Relaxed surfaces of Nb4Al2C (Fd-3m)

Miller indices refer to the conventional cell with roughly a = 12.0 Å. A slab's termination, or an adsorbate's site, needn't be the most stable one. Unless it was free, the lattice is the bulk crystal's, which may come from another functional.

A (111) slab (16 Al, 8 C and 32 Nb atoms), relaxed in RPBE with the first 21 atoms held:
56
Lattice="8.5343 0 0 -4.2671 7.3909 0 0 0 27.2042" pbc="T T F"
Nb 4.763 0.286 11.913
Nb 8.039 0.286 11.913
Nb 6.401 3.123 11.913
C 0 2.464 12.38
C 4.267 2.464 12.38
Nb -2.134 6.159 12.38
C 2.134 6.159 12.38
Nb 2.134 1.804 12.846
Nb 0.495 4.641 12.846
Nb 3.772 4.641 12.846
Al -2.134 4.365 14.358
Al -3.687 7.056 14.358
Al -0.58 7.056 14.358
Nb -0.495 2.178 14.588
Nb 4.763 2.178 14.588
Nb 2.134 6.731 14.588
Al 2.134 3.695 14.832
Nb 2.134 1.232 15.864
C 6.401 1.232 15.864
Nb 0 4.927 15.864
Nb 4.267 4.927 15.864
Al -2.134 6.159 7.067
Al -0.688 2.066 7.451
Al 4.955 2.066 7.451
Al 2.134 6.954 7.451
Nb 2.134 1.878 7.823
Nb 0.56 4.604 7.823
Nb 3.707 4.604 7.823
Nb -2.134 3.975 8.693
Nb -4.025 7.251 8.693
Nb -0.242 7.251 8.693
C 2.134 3.695 9.003
Al 6.401 1.232 9.725
Nb 0.53 2.77 10.236
Nb 3.737 2.77 10.236
Nb 2.134 5.547 10.236
Al 2.134 0.571 10.438
Al -0.572 5.257 10.438
Al 4.839 5.257 10.438
Al -2.134 6.159 16.99
Nb 4.762 0.285 17.097
Nb 8.04 0.285 17.097
Nb 6.401 3.125 17.097
Al 0.702 2.869 17.507
Al 3.565 2.869 17.507
Al 2.134 5.349 17.507
Nb 2.134 0.775 18.876
Nb -0.396 5.156 18.876
Nb 4.663 5.156 18.876
C -2.134 3.701 19.358
C -4.262 7.388 19.358
C -0.005 7.388 19.358
Nb -0.65 2.088 19.656
Nb 4.917 2.088 19.656
Nb 2.134 6.91 19.656
Nb 2.134 3.695 19.797

A (111) slab (16 Al, 8 C and 32 Nb atoms), relaxed in RPBE with the first 28 atoms held:
56
Lattice="8.5343 0 0 -4.2671 7.3909 0 0 0 27.2042" pbc="T T F"
Al -2.134 6.159 5.817
Al -0.688 2.066 6.201
Al 4.955 2.066 6.201
Al 2.134 6.954 6.201
Nb 2.134 1.878 6.573
Nb 0.56 4.604 6.573
Nb 3.707 4.604 6.573
Nb -2.134 3.975 7.443
Nb -4.025 7.251 7.443
Nb -0.242 7.251 7.443
C 2.134 3.695 7.753
Al 6.401 1.232 8.475
Nb 0.53 2.77 8.986
Nb 3.737 2.77 8.986
Nb 2.134 5.547 8.986
Al 2.134 0.571 9.188
Al -0.572 5.257 9.188
Al 4.839 5.257 9.188
Nb 4.763 0.286 10.663
Nb 8.039 0.286 10.663
Nb 6.401 3.123 10.663
C 0 2.464 11.13
C 4.267 2.464 11.13
Nb -2.134 6.159 11.13
C 2.134 6.159 11.13
Nb 2.134 1.804 11.596
Nb 0.495 4.641 11.596
Nb 3.772 4.641 11.596
Al -2.134 4.402 13.165
Al -3.655 7.037 13.165
Al -0.612 7.037 13.165
Nb -0.507 2.171 13.304
Nb 4.775 2.171 13.304
Nb 2.134 6.745 13.304
Al 2.134 3.695 13.518
C 6.401 1.232 14.618
Nb 2.134 1.326 14.642
Nb 0.082 4.88 14.642
Nb 4.185 4.88 14.642
Al -2.134 6.159 15.652
Nb 4.76 0.284 15.85
Nb 8.042 0.284 15.85
Nb 6.401 3.127 15.85
Al 0.709 2.873 16.347
Al 3.558 2.873 16.347
Al 2.134 5.34 16.347
Nb 2.134 0.745 17.631
Nb -0.421 5.17 17.631
Nb 4.688 5.17 17.631
C -2.134 3.7 18.118
C -4.263 7.389 18.118
C -0.004 7.389 18.118
Nb -0.657 2.084 18.442
Nb 4.924 2.084 18.442
Nb 2.134 6.917 18.442
Nb 2.134 3.695 18.634

A (111) slab (16 Al, 8 C and 32 Nb atoms), relaxed in RPBE with the first 28 atoms held:
56
Lattice="8.5343 0 0 -4.2671 7.3909 0 0 0 27.2042" pbc="T T F"
Nb 2.134 3.695 6.157
Nb -0.65 2.088 6.298
Nb 4.917 2.088 6.298
Nb 2.134 6.91 6.298
C -2.134 3.701 6.596
C -4.262 7.388 6.596
C -0.005 7.388 6.596
Nb 2.134 0.775 7.079
Nb -0.396 5.156 7.079
Nb 4.663 5.156 7.079
Al 0.702 2.869 8.447
Al 3.565 2.869 8.447
Al 2.134 5.349 8.447
Nb 4.762 0.285 8.857
Nb 8.04 0.285 8.857
Nb 6.401 3.125 8.857
Al -2.134 6.159 8.964
Nb 2.134 1.232 10.091
C 6.401 1.232 10.091
Nb 0 4.927 10.091
Nb 4.267 4.927 10.091
Al 2.134 3.695 11.123
Nb -0.495 2.178 11.366
Nb 4.763 2.178 11.366
Nb 2.134 6.731 11.366
Al -2.134 4.365 11.596
Al -3.687 7.056 11.596
Al -0.58 7.056 11.596
Nb 2.134 1.79 13.087
Nb 0.484 4.648 13.087
Nb 3.784 4.648 13.087
C -0.004 2.461 13.545
C 4.271 2.461 13.545
C 2.134 6.163 13.545
Nb -2.134 6.159 13.6
Nb 4.802 0.309 14.057
Nb 7.999 0.309 14.057
Nb 6.401 3.078 14.057
Al 2.134 0.588 15.509
Al -0.558 5.249 15.509
Al 4.825 5.249 15.509
Nb 0.53 2.769 15.699
Nb 3.737 2.769 15.699
Nb 2.134 5.548 15.699
Al 6.401 1.232 16.25
C 2.134 3.695 16.934
Nb -2.134 3.984 17.25
Nb -4.017 7.246 17.25
Nb -0.25 7.246 17.25
Nb 2.134 1.881 18.118
Nb 0.562 4.603 18.118
Nb 3.705 4.603 18.118
Al -0.688 2.066 18.493
Al 4.955 2.066 18.493
Al 2.134 6.953 18.493
Al -2.134 6.159 18.888

A (111) slab with H added as an adsorbate (16 Al, 8 C, 1 H and 32 Nb atoms), relaxed in RPBE with the first 28 atoms held:
57
Lattice="8.5343 0 0 -4.2671 7.3909 0 0 0 27.2042" pbc="T T F"
Al -2.134 6.159 5.817
Al -0.688 2.066 6.201
Al 4.955 2.066 6.201
Al 2.134 6.954 6.201
Nb 2.134 1.878 6.573
Nb 0.56 4.604 6.573
Nb 3.707 4.604 6.573
Nb -2.134 3.975 7.443
Nb -4.025 7.251 7.443
Nb -0.242 7.251 7.443
C 2.134 3.695 7.753
Al 6.401 1.232 8.475
Nb 0.53 2.77 8.986
Nb 3.737 2.77 8.986
Nb 2.134 5.547 8.986
Al 2.134 0.571 9.188
Al -0.572 5.257 9.188
Al 4.839 5.257 9.188
Nb 4.763 0.286 10.663
Nb 8.039 0.286 10.663
Nb 6.401 3.123 10.663
C 0 2.464 11.13
C 4.267 2.464 11.13
Nb -2.134 6.159 11.13
C 2.134 6.159 11.13
Nb 2.134 1.804 11.596
Nb 0.495 4.641 11.596
Nb 3.772 4.641 11.596
Al -2.134 4.394 13.153
Al -3.662 7.041 13.153
Al -0.606 7.041 13.153
Nb -0.502 2.174 13.307
Nb 4.768 2.175 13.308
Nb 2.133 6.737 13.308
Al 2.135 3.696 13.532
C 6.4 1.232 14.618
Nb 2.133 1.307 14.638
Nb 0.065 4.889 14.637
Nb 4.203 4.89 14.638
Al -2.133 6.159 15.676
Nb 4.761 0.285 15.858
Nb 8.039 0.286 15.858
Nb 6.401 3.124 15.858
Al 0.715 2.877 16.333
Al 3.552 2.876 16.332
Al 2.133 5.333 16.333
Nb 2.133 0.766 17.621
Nb -0.403 5.16 17.621
Nb 4.671 5.16 17.621
C -2.134 3.706 18.109
C -4.259 7.386 18.109
C -0.009 7.386 18.109
Nb -0.66 2.083 18.45
Nb 4.926 2.083 18.45
Nb 2.133 6.92 18.45
Nb 2.134 3.695 18.63
H 6.4 1.232 19.599

A (111) slab with H added as an adsorbate (16 Al, 8 C, 1 H and 32 Nb atoms), relaxed in RPBE with the first 28 atoms held:
57
Lattice="8.5343 0 0 -4.2671 7.3909 0 0 0 27.2042" pbc="T T F"
Al -2.134 6.159 5.817
Al -0.688 2.066 6.201
Al 4.955 2.066 6.201
Al 2.134 6.954 6.201
Nb 2.134 1.878 6.573
Nb 0.56 4.604 6.573
Nb 3.707 4.604 6.573
Nb -2.134 3.975 7.443
Nb -4.025 7.251 7.443
Nb -0.242 7.251 7.443
C 2.134 3.695 7.753
Al 6.401 1.232 8.475
Nb 0.53 2.77 8.986
Nb 3.737 2.77 8.986
Nb 2.134 5.547 8.986
Al 2.134 0.571 9.188
Al -0.572 5.257 9.188
Al 4.839 5.257 9.188
Nb 4.763 0.286 10.663
Nb 8.039 0.286 10.663
Nb 6.401 3.123 10.663
C 0 2.464 11.13
C 4.267 2.464 11.13
Nb -2.134 6.159 11.13
C 2.134 6.159 11.13
Nb 2.134 1.804 11.596
Nb 0.495 4.641 11.596
Nb 3.772 4.641 11.596
Al -2.139 4.413 13.183
Al -3.649 7.028 13.183
Al -0.616 7.035 13.172
Nb -0.501 2.174 13.311
Nb 4.778 2.168 13.297
Nb 2.133 6.75 13.297
Al 2.133 3.695 13.496
C 6.4 1.232 14.616
Nb 2.146 1.352 14.645
Nb 0.11 4.878 14.645
Nb 4.152 4.861 14.668
Al -2.14 6.155 15.609
Nb 4.76 0.285 15.861
Nb 8.042 0.269 15.853
Nb 6.387 3.135 15.853
Al 0.671 2.851 16.347
Al 3.533 2.88 16.407
Al 2.127 5.315 16.407
Nb 2.125 0.709 17.623
Nb -0.457 5.182 17.623
Nb 4.734 5.197 17.635
C 8.526 0.005 18.123
C 6.401 3.686 18.123
C -0.024 7.377 18.112
Nb -0.611 2.111 18.519
Nb 4.936 2.073 18.459
Nb 2.13 6.933 18.459
Nb 1.996 3.616 18.694
H 0.639 2.832 19.872

A (111) slab with H added as an adsorbate (16 Al, 8 C, 1 H and 32 Nb atoms), relaxed in RPBE with the first 28 atoms held:
57
Lattice="8.5343 0 0 -4.2671 7.3909 0 0 0 27.2042" pbc="T T F"
Nb 2.134 3.695 6.157
Nb -0.65 2.088 6.298
Nb 4.917 2.088 6.298
Nb 2.134 6.91 6.298
C -2.134 3.701 6.596
C -4.262 7.388 6.596
C -0.005 7.388 6.596
Nb 2.134 0.775 7.079
Nb -0.396 5.156 7.079
Nb 4.663 5.156 7.079
Al 0.702 2.869 8.447
Al 3.565 2.869 8.447
Al 2.134 5.349 8.447
Nb 4.762 0.285 8.857
Nb 8.04 0.285 8.857
Nb 6.401 3.125 8.857
Al -2.134 6.159 8.964
Nb 2.134 1.232 10.091
C 6.401 1.232 10.091
Nb 0 4.927 10.091
Nb 4.267 4.927 10.091
Al 2.134 3.695 11.123
Nb -0.495 2.178 11.366
Nb 4.763 2.178 11.366
Nb 2.134 6.731 11.366
Al -2.134 4.365 11.596
Al -3.687 7.056 11.596
Al -0.58 7.056 11.596
Nb 2.134 1.78 13.081
Nb 0.475 4.653 13.081
Nb 3.792 4.653 13.08
C -0.002 2.463 13.539
C 4.269 2.462 13.539
C 2.133 6.161 13.539
Nb -2.134 6.159 13.62
Nb 4.8 0.308 14.058
Nb 8 0.308 14.057
Nb 6.4 3.079 14.057
Al 2.132 0.597 15.518
Al -0.551 5.243 15.518
Al 4.816 5.244 15.518
Nb 0.507 2.756 15.69
Nb 3.759 2.755 15.69
Nb 2.132 5.574 15.69
Al 6.399 1.231 16.242
C 2.134 3.696 16.833
Nb -2.135 3.987 17.259
Nb -4.015 7.244 17.259
Nb -0.258 7.242 17.262
Nb 2.132 1.948 18.124
Nb 0.62 4.568 18.124
Nb 3.647 4.569 18.125
Al -0.707 2.056 18.486
Al 4.971 2.055 18.486
Al 2.131 6.973 18.486
Al -2.139 6.156 18.901
H 2.132 3.695 19.308

A (111) slab with H added as an adsorbate (16 Al, 8 C, 1 H and 32 Nb atoms), relaxed in RPBE with the first 28 atoms held:
57
Lattice="8.5343 0 0 -4.2671 7.3909 0 0 0 27.2042" pbc="T T F"
Al -2.134 6.159 5.817
Al -0.688 2.066 6.201
Al 4.955 2.066 6.201
Al 2.134 6.954 6.201
Nb 2.134 1.878 6.573
Nb 0.56 4.604 6.573
Nb 3.707 4.604 6.573
Nb -2.134 3.975 7.443
Nb -4.025 7.251 7.443
Nb -0.242 7.251 7.443
C 2.134 3.695 7.753
Al 6.401 1.232 8.475
Nb 0.53 2.77 8.986
Nb 3.737 2.77 8.986
Nb 2.134 5.547 8.986
Al 2.134 0.571 9.188
Al -0.572 5.257 9.188
Al 4.839 5.257 9.188
Nb 4.763 0.286 10.663
Nb 8.039 0.286 10.663
Nb 6.401 3.123 10.663
C 0 2.464 11.13
C 4.267 2.464 11.13
Nb -2.134 6.159 11.13
C 2.134 6.159 11.13
Nb 2.134 1.804 11.596
Nb 0.495 4.641 11.596
Nb 3.772 4.641 11.596
Al -2.134 4.408 13.173
Al -3.65 7.034 13.173
Al -0.617 7.034 13.173
Nb -0.507 2.171 13.305
Nb 4.774 2.171 13.305
Nb 2.134 6.744 13.305
Al 2.134 3.695 13.502
C 6.401 1.232 14.617
Nb 2.134 1.345 14.651
Nb 0.098 4.87 14.651
Nb 4.169 4.87 14.651
Al -2.134 6.159 15.634
Nb 4.757 0.283 15.847
Nb 8.045 0.283 15.847
Nb 6.401 3.13 15.847
Al 0.681 2.857 16.351
Al 3.586 2.857 16.351
Al 2.134 5.373 16.351
Nb 2.134 0.743 17.626
Nb -0.424 5.172 17.626
Nb 4.691 5.172 17.626
C -2.134 3.705 18.112
C -4.259 7.386 18.112
C -0.008 7.386 18.112
Nb -0.664 2.08 18.456
Nb 4.931 2.08 18.456
Nb 2.134 6.925 18.456
Nb 2.134 3.695 18.701
H 2.134 3.695 20.519
